Relaxed crystal structures

Fe4Al3 (C2/m), relaxed in r2SCAN:
{"group": "C2/m", "cell": {"a": 6.954, "b": 4.267, "c": 11.855, "beta": 97.09}, "sites": [["Fe", "2a", 0, 0, 0], ["Fe", "2d", 0, 0.5, 0.5], ["Fe", "4i", 0.0644, 0, 0.2119], ["Fe", "4i", 0.2169, 0, 0.6448], ["Fe", "4i", 0.3479, 0, 0.0721], ["Al", "4i", 0.1417, 0, 0.429], ["Al", "4i", 0.2949, 0, 0.8613], ["Al", "4i", 0.4246, 0, 0.2866]]}
